Relaxed structures from a DFT study of Cu on Ga's site at the Ga core of the 30° Shockley partial in GaAs (F-43m)

They can include metastable forms and reference structures, such as a clean host or a free molecule. Learned potentials proposed many of the starting structures, and made any amorphous part.

The defect in the dipole's cell (As288CuGa287, charge +2), relaxed in r2SCAN:
576
Lattice="21.4436 -19.6645 0.9696 20.3312 19.6645 -0.8532 0 0 16.0337" pbc="T T T"
As 12.493 9.394 -0.351
Ga 28.723 10.222 -0.282
As 17.196 6.13 -0.176
Ga 26.451 6.952 -0.185
As 19.486 9.395 -0.165
As 26.423 9.397 -0.201
Ga 14.824 10.209 -0.238
Ga 21.801 10.209 -0.156
As 14.846 12.675 -0.229
Ga 17.177 13.488 -0.152
Ga 24.11 13.478 -0.156
Ga 17.264 3.68 -0.103
Ga 24.211 3.673 -0.065
As 24.152 6.124 -0.131
Ga 19.514 6.942 -0.14
As 21.8 12.663 -0.134
As 17.235 15.949 -0.085
As 24.132 15.931 -0.091
As 21.914 2.851 -0.044
Ga 19.57 16.779 -0.047
As 12.973 -0.458 0.147
As 19.744 -0.413 0.088
As 26.673 -0.426 0.124
Ga 15.22 0.411 0.066
Ga 22.047 0.401 0.083
As 17.569 -3.679 0.219
As 24.54 -3.694 0.24
Ga 19.875 -2.864 0.194
Ga 12.99 -2.917 0.288
Ga 26.857 -2.879 0.277
As 29.288 -6.96 0.42
As 31.627 -3.629 0.424
Ga 10.729 -6.301 0.465
Ga 31.616 -6.113 0.517
As 10.758 -3.894 0.472
As 8.393 -7.01 0.594
Ga 6.096 -2.903 0.71
Ga 33.985 -2.888 0.782
As 6.133 -0.43 0.847
Ga 3.894 0.44 0.945
As 34.259 -0.413 1.043
As 41.173 -0.419 1.062
Ga 38.875 0.422 1.091
As 4.218 2.88 1.188
Ga 6.581 3.678 1.261
Ga 34.536 3.781 1.415
As 6.635 6.134 1.369
Ga 32.181 0.667 1.502
As 34.535 6.212 1.5
As 32.214 3.049 1.637
Ga 8.981 6.913 1.564
Ga 11.326 10.227 1.63
As 11.429 2.803 1.686
As 13.69 6.123 1.73
Ga 29.899 7.016 1.7
As 29.891 9.449 1.711
As 9.578 -0.622 1.759
Ga 13.745 3.667 1.807
As 27.617 6.153 1.818
Ga 16.016 6.94 1.811
As 15.998 9.398 1.779
As 22.958 9.391 1.847
Ga 18.322 10.211 1.834
Ga 25.265 10.207 1.812
As 25.259 12.656 1.831
As 18.438 2.856 1.928
Ga 20.747 3.672 1.946
Ga 27.655 3.705 1.859
As 20.68 6.124 1.875
Ga 22.989 6.94 1.869
As 18.334 12.669 1.854
Ga 20.655 13.487 1.879
As 20.703 15.943 1.947
Ga 23.021 16.774 1.939
As 25.377 2.856 1.951
Ga 21.044 -15.955 2.147
As 16.29 -0.415 2.126
As 23.223 -0.423 2.107
As 30.134 -0.412 2.118
Ga 11.765 0.391 2.079
Ga 18.59 0.409 2.091
Ga 25.513 0.407 2.098
As 18.723 -16.784 2.164
As 21.107 -13.501 2.235
As 21.049 -3.685 2.209
Ga 16.416 -2.866 2.224
Ga 23.36 -2.875 2.222
Ga 16.513 -12.652 2.284
Ga 23.43 -12.686 2.253
As 16.507 -10.208 2.322
As 23.451 -10.229 2.29
Ga 18.818 -9.398 2.284
Ga 25.777 -9.421 2.34
As 25.772 -6.961 2.322
As 18.793 -6.948 2.275
Ga 14.16 -6.15 2.349
Ga 21.105 -6.137 2.266
As 14.121 -3.7 2.308
As 28.067 -3.684 2.32
Ga 28.099 -6.151 2.397
Ga 9.554 -3.01 2.402
Ga 30.401 -2.872 2.375
As 30.446 -10.275 2.495
Ga 11.875 -9.424 2.462
As 11.862 -6.987 2.492
As 32.787 -6.959 2.553
Ga 7.232 -6.201 2.611
Ga 35.125 -6.169 2.736
As 7.248 -3.758 2.661
Ga 7.486 0.41 2.737
As 35.171 -3.698 2.795
Ga 37.524 -2.892 2.893
As 2.816 -0.426 2.95
Ga 0.533 0.422 2.99
As 37.701 -0.422 3.082
Ga 35.441 0.478 3.086
As 7.795 2.821 3.255
As 35.614 2.917 3.404
Ga 33.39 6.996 3.534
Ga 10.17 3.576 3.612
As 10.163 6.06 3.601
Ga 31.04 3.794 3.68
As 31.073 6.22 3.683
Ga 12.492 6.915 3.708
As 12.493 9.39 3.659
Ga 28.73 10.237 3.727
As 17.19 6.123 3.833
Ga 26.453 6.958 3.825
As 19.486 9.395 3.843
As 26.429 9.406 3.809
Ga 14.824 10.207 3.77
As 14.844 12.674 3.782
As 14.931 2.85 3.856
As 28.804 2.895 3.887
Ga 17.256 3.669 3.909
Ga 24.217 3.679 3.945
As 24.155 6.129 3.878
Ga 19.51 6.939 3.869
Ga 21.803 10.211 3.853
As 21.811 12.668 3.873
Ga 17.175 13.483 3.857
Ga 24.125 13.488 3.851
As 17.227 15.945 3.925
As 24.174 15.946 3.915
As 21.922 2.853 3.964
Ga 19.559 16.773 3.961
As 22.182 -16.784 4.143
As 19.776 -0.418 4.094
As 26.698 -0.427 4.126
Ga 15.065 0.408 4.098
Ga 22.068 0.404 4.094
Ga 28.964 0.463 4.097
Ga 24.514 -15.956 4.167
Ga 17.604 -15.94 4.188
Ga 19.96 -12.673 4.248
As 17.583 -3.688 4.226
As 24.545 -3.69 4.248
Ga 19.885 -2.869 4.204
As 12.738 -0.436 4.201
As 17.643 -13.488 4.275
As 24.582 -13.502 4.26
Ga 26.916 -12.696 4.332
As 19.97 -10.219 4.285
Ga 15.353 -9.406 4.34
Ga 22.289 -9.408 4.29
As 15.33 -6.961 4.337
As 22.273 -6.952 4.279
Ga 17.635 -6.139 4.281
Ga 24.594 -6.148 4.311
Ga 12.942 -2.883 4.3
Ga 26.867 -2.883 4.293
As 13.05 -10.237 4.426
As 26.947 -10.235 4.358
As 29.29 -6.957 4.43
As 31.637 -3.63 4.449
Ga 29.281 -9.432 4.473
Ga 10.669 -6.134 4.483
Ga 31.62 -6.123 4.527
As 10.637 -3.657 4.496
As 8.382 -6.985 4.605
Ga 6.165 -2.905 4.713
Ga 33.999 -2.898 4.8
As 6.403 -0.441 4.806
Ga 4.076 0.414 4.918
As 34.267 -0.419 5.077
As 41.132 -0.425 5.078
Ga 38.853 0.429 5.117
As 4.245 2.869 5.187
Ga 6.596 3.669 5.254
As 6.645 6.13 5.366
Ga 34.544 3.795 5.455
As 34.538 6.221 5.527
Ga 32.214 0.665 5.629
Ga 8.986 6.914 5.565
Ga 11.327 10.228 5.638
As 11.388 2.78 5.717
As 32.227 3.047 5.687
As 13.678 6.106 5.744
Ga 29.906 6.996 5.709
As 29.895 9.433 5.71
Ga 13.726 3.643 5.825
As 27.617 6.15 5.828
Ga 16.009 6.93 5.819
As 15.995 9.389 5.786
Ga 18.32 10.207 5.841
Ga 25.262 10.202 5.821
As 25.253 12.65 5.845
As 18.442 2.856 5.934
Ga 27.651 3.706 5.897
As 20.68 6.124 5.883
Ga 22.988 6.939 5.879
As 22.956 9.389 5.856
As 18.335 12.666 5.86
Ga 20.657 13.486 5.882
As 20.707 15.944 5.947
Ga 23.026 16.78 5.933
As 25.377 2.854 5.962
Ga 20.75 3.673 5.952
As 16.309 -0.421 6.075
As 23.235 -0.421 6.119
Ga 18.601 0.408 6.068
Ga 25.531 0.406 6.115
As 18.72 -16.78 6.177
Ga 21.042 -15.95 6.157
As 21.103 -13.497 6.244
As 21.053 -3.683 6.222
Ga 16.415 -2.872 6.217
Ga 23.366 -2.874 6.234
As 30.149 -0.413 6.156
Ga 23.426 -12.678 6.263
Ga 16.519 -12.649 6.3
As 16.508 -10.206 6.337
As 23.451 -10.223 6.298
Ga 18.82 -9.396 6.296
As 25.773 -6.958 6.332
As 18.794 -6.946 6.289
Ga 14.163 -6.158 6.341
Ga 21.108 -6.136 6.278
As 14.122 -3.707 6.285
As 28.069 -3.685 6.336
Ga 11.63 0.381 6.274
Ga 11.877 -9.437 6.431
Ga 25.778 -9.418 6.351
As 11.865 -6.999 6.43
Ga 28.102 -6.153 6.411
Ga 30.402 -2.882 6.402
As 30.448 -10.274 6.502
As 32.788 -6.957 6.566
Ga 7.223 -6.21 6.633
Ga 9.522 -3.007 6.62
Ga 35.127 -6.17 6.749
As 7.222 -3.772 6.708
As 35.174 -3.699 6.815
Ga 37.528 -2.893 6.908
As 2.85 -0.417 6.891
Ga 7.347 0.43 6.936
Ga 0.56 0.424 6.953
As 37.701 -0.425 7.107
Ga 35.441 0.478 7.144
As 9.515 -0.615 7.25
As 7.758 2.847 7.282
As 35.62 2.916 7.432
Ga 10.149 3.594 7.633
As 10.154 6.072 7.612
Ga 33.383 7.023 7.56
Ga 31.047 3.796 7.738
As 31.073 6.224 7.702
Ga 12.488 6.92 7.718
As 12.492 9.394 7.668
Ga 28.723 10.218 7.73
As 17.195 6.13 7.841
Ga 26.45 6.948 7.841
As 26.424 9.394 7.816
Ga 14.826 10.204 7.777
As 14.849 12.669 7.789
As 14.952 2.848 7.863
As 28.81 2.892 7.912
Ga 17.263 3.68 7.914
As 24.152 6.123 7.886
Ga 19.513 6.942 7.877
As 19.485 9.395 7.852
Ga 21.799 10.209 7.861
As 21.799 12.663 7.883
Ga 17.18 13.484 7.864
Ga 24.109 13.479 7.86
As 17.24 15.945 7.933
As 24.131 15.932 7.925
As 21.917 2.85 7.973
Ga 24.214 3.673 7.961
Ga 19.574 16.778 7.967
As 22.188 -16.784 8.145
As 19.748 -0.414 8.105
As 26.708 -0.426 8.142
Ga 15.218 0.411 8.083
Ga 22.054 0.401 8.104
Ga 28.975 0.46 8.149
Ga 24.521 -15.958 8.166
Ga 17.608 -15.939 8.207
As 17.57 -3.681 8.235
Ga 19.875 -2.864 8.211
As 12.971 -0.459 8.164
As 17.646 -13.488 8.29
As 24.586 -13.504 8.26
Ga 19.961 -12.673 8.26
Ga 26.922 -12.706 8.334
As 19.973 -10.219 8.295
Ga 22.291 -9.407 8.301
As 22.276 -6.952 8.288
As 15.317 -6.95 8.348
Ga 17.626 -6.132 8.291
Ga 24.596 -6.145 8.322
As 24.55 -3.688 8.259
Ga 12.989 -2.918 8.304
Ga 26.871 -2.882 8.313
As 13.031 -10.201 8.438
As 26.949 -10.241 8.365
Ga 15.345 -9.397 8.352
As 29.29 -6.958 8.443
Ga 29.282 -9.435 8.482
Ga 10.728 -6.302 8.48
Ga 31.62 -6.12 8.541
As 10.757 -3.895 8.488
As 31.638 -3.628 8.47
As 8.392 -7.012 8.607
Ga 6.095 -2.901 8.727
Ga 34.003 -2.888 8.821
As 6.132 -0.429 8.862
Ga 3.893 0.441 8.96
As 34.27 -0.418 9.119
As 41.193 -0.421 9.072
Ga 38.905 0.426 9.121
As 4.217 2.88 9.204
Ga 6.581 3.678 9.277
As 6.635 6.135 9.386
Ga 34.543 3.786 9.488
As 34.539 6.217 9.536
Ga 8.98 6.913 9.581
Ga 11.324 10.231 9.648
As 11.428 2.803 9.703
As 32.228 3.055 9.736
As 13.689 6.122 9.747
Ga 29.901 7.012 9.724
As 29.892 9.446 9.719
As 9.577 -0.622 9.776
Ga 32.236 0.666 9.77
Ga 13.745 3.667 9.824
As 27.619 6.146 9.839
Ga 16.016 6.941 9.828
As 15.998 9.398 9.797
Ga 25.265 10.207 9.828
As 25.258 12.656 9.847
As 18.438 2.856 9.944
Ga 27.66 3.698 9.931
As 20.679 6.124 9.892
Ga 22.988 6.94 9.888
As 22.958 9.391 9.863
Ga 18.321 10.211 9.851
As 18.334 12.669 9.872
Ga 20.654 13.487 9.896
As 25.381 2.853 9.972
Ga 20.747 3.673 9.963
As 20.701 15.943 9.965
Ga 23.02 16.773 9.956
As 16.29 -0.415 10.141
As 23.24 -0.421 10.12
Ga 11.764 0.391 10.095
Ga 18.589 0.409 10.106
Ga 25.539 0.404 10.133
As 18.727 -16.78 10.192
Ga 21.047 -15.952 10.166
As 21.051 -3.683 10.224
Ga 16.416 -2.866 10.24
Ga 23.362 -2.873 10.241
As 30.146 -0.407 10.198
As 21.109 -13.498 10.253
Ga 23.431 -12.684 10.271
Ga 16.516 -12.648 10.312
As 16.508 -10.205 10.341
As 23.453 -10.227 10.307
Ga 18.82 -9.395 10.302
As 25.773 -6.959 10.341
As 18.795 -6.946 10.292
Ga 21.107 -6.135 10.283
As 14.121 -3.7 10.323
Ga 25.778 -9.419 10.358
Ga 14.159 -6.151 10.365
Ga 28.1 -6.148 10.423
As 28.073 -3.681 10.352
Ga 9.553 -3.01 10.418
Ga 30.411 -2.873 10.433
As 30.446 -10.275 10.514
Ga 11.875 -9.425 10.478
As 11.862 -6.987 10.506
As 32.786 -6.955 10.58
Ga 7.231 -6.201 10.625
As 7.247 -3.758 10.676
Ga 35.128 -6.172 10.752
As 35.18 -3.713 10.82
Ga 7.483 0.41 10.754
Ga 37.529 -2.891 10.91
As 2.82 -0.427 10.966
Ga 0.538 0.422 11.01
As 37.743 -0.428 11.091
Ga 35.482 0.444 11.193
As 7.794 2.82 11.271
As 35.618 2.906 11.461
Ga 10.17 3.576 11.628
As 10.162 6.06 11.618
Ga 33.382 7.01 11.569
As 31.066 6.24 11.704
Ga 12.492 6.917 11.725
As 12.493 9.391 11.677
Ga 28.73 10.239 11.739
Ga 31.065 3.819 11.806
Ga 26.455 6.959 11.846
As 26.429 9.407 11.823
Ga 14.823 10.209 11.788
As 14.843 12.673 11.801
As 14.931 2.851 11.872
As 28.828 2.876 11.924
Ga 17.255 3.67 11.926
As 17.19 6.124 11.851
As 24.156 6.128 11.893
Ga 19.51 6.94 11.886
As 19.486 9.396 11.86
Ga 21.802 10.212 11.87
As 21.81 12.669 11.891
Ga 17.173 13.485 11.876
Ga 24.124 13.489 11.867
As 17.225 15.944 11.946
As 24.173 15.947 11.932
As 21.921 2.853 11.979
Ga 24.217 3.677 11.966
Ga 19.556 16.772 11.98
As 19.778 -0.417 12.107
Ga 15.065 0.408 12.114
Ga 22.071 0.404 12.105
As 22.183 -16.784 12.162
Ga 24.514 -15.956 12.184
Ga 17.59 -15.939 12.217
As 17.584 -3.686 12.241
Ga 19.886 -2.867 12.219
As 12.738 -0.436 12.217
As 26.722 -0.417 12.154
Ga 29.02 0.434 12.243
As 17.648 -13.486 12.298
As 24.583 -13.503 12.278
Ga 19.961 -12.671 12.266
Ga 26.916 -12.696 12.349
As 19.971 -10.217 12.303
Ga 22.289 -9.407 12.307
As 22.272 -6.952 12.296
Ga 17.637 -6.136 12.298
Ga 24.592 -6.146 12.329
As 24.543 -3.689 12.264
Ga 12.943 -2.883 12.315
Ga 26.86 -2.873 12.321
As 13.05 -10.226 12.443
As 26.947 -10.235 12.376
Ga 15.354 -9.4 12.359
As 15.331 -6.955 12.353
Ga 29.281 -9.429 12.49
As 29.291 -6.955 12.45
Ga 10.67 -6.133 12.498
Ga 31.615 -6.091 12.548
As 10.637 -3.656 12.511
As 31.654 -3.61 12.491
As 8.382 -6.984 12.617
Ga 6.164 -2.906 12.73
Ga 34.033 -2.818 12.809
As 6.402 -0.442 12.825
Ga 4.074 0.413 12.938
As 34.161 -0.383 13.033
As 41.143 -0.427 13.098
Ga 38.864 0.418 13.141
As 4.244 2.868 13.204
Ga 6.595 3.668 13.271
As 6.644 6.129 13.382
Ga 34.47 3.817 13.485
As 34.547 6.242 13.547
Ga 8.985 6.915 13.581
Cu 32.223 0.674 13.653
As 11.388 2.78 13.734
As 32.234 2.965 13.705
Ga 29.902 7.02 13.725
As 29.89 9.452 13.726
Ga 11.325 10.234 13.653
Ga 13.726 3.643 13.841
As 13.678 6.106 13.76
As 27.619 6.151 13.843
Ga 16.008 6.931 13.837
As 15.994 9.392 13.805
Ga 25.264 10.204 13.837
As 18.442 2.856 13.95
Ga 27.658 3.702 13.911
As 20.681 6.124 13.899
Ga 22.989 6.939 13.894
As 22.957 9.39 13.872
Ga 18.319 10.208 13.859
As 18.334 12.667 13.878
As 25.253 12.651 13.861
Ga 20.655 13.487 13.901
As 25.378 2.854 13.978
Ga 20.749 3.673 13.968
As 20.705 15.944 13.967
Ga 23.024 16.779 13.952
As 16.311 -0.42 14.09
As 23.224 -0.421 14.132
Ga 18.602 0.409 14.081
Ga 25.519 0.402 14.123
As 18.723 -16.786 14.195
Ga 21.038 -15.952 14.176
As 21.05 -3.682 14.238
Ga 16.416 -2.87 14.234
Ga 23.361 -2.873 14.249
As 30.265 -0.375 14.226
As 21.103 -13.499 14.262
Ga 23.423 -12.681 14.28
Ga 16.519 -12.636 14.318
As 23.447 -10.227 14.315
Ga 18.823 -9.39 14.313
As 25.765 -6.967 14.348
As 18.796 -6.941 14.306
Ga 21.108 -6.134 14.294
As 14.123 -3.704 14.301
As 28.059 -3.698 14.349
Ga 11.631 0.381 14.291
As 16.513 -10.194 14.355
Ga 11.876 -9.428 14.448
Ga 25.772 -9.423 14.367
As 11.866 -6.992 14.446
Ga 14.164 -6.153 14.358
Ga 28.088 -6.154 14.425
Ga 30.362 -2.806 14.404
As 30.448 -10.274 14.518
As 32.786 -6.954 14.579
Ga 7.225 -6.212 14.649
Ga 9.523 -3.007 14.637
As 7.223 -3.774 14.724
Ga 35.122 -6.159 14.764
As 35.173 -3.696 14.821
Ga 37.519 -2.882 14.924
As 2.848 -0.418 14.914
Ga 0.556 0.421 14.978
Ga 7.347 0.429 14.953
Ga 35.385 0.445 15.032
As 37.677 -0.416 15.115
As 9.516 -0.616 15.267
As 7.758 2.847 15.299
As 35.611 2.891 15.415
Ga 31.066 3.826 15.642
As 10.154 6.072 15.628
Ga 33.373 7.038 15.563
Ga 10.149 3.594 15.65
As 31.063 6.251 15.717
Ga 12.488 6.92 15.734
As 14.952 2.848 15.879
As 28.829 2.889 15.911
Ga 28.941 0.431 16.068
As 22.188 -16.786 16.163
Ga 24.521 -15.96 16.184
Ga 17.586 -15.949 16.213
As 17.645 -13.494 16.301
As 24.585 -13.505 16.278
Ga 19.957 -12.676 16.275
As 19.971 -10.222 16.311
Ga 22.288 -9.41 16.317
As 22.272 -6.956 16.305
Ga 17.627 -6.13 16.308
Ga 24.591 -6.149 16.336
Ga 26.921 -12.707 16.351
As 26.948 -10.243 16.381
Ga 15.345 -9.391 16.367
As 15.318 -6.945 16.365
As 13.031 -10.188 16.456
Ga 29.28 -9.435 16.497
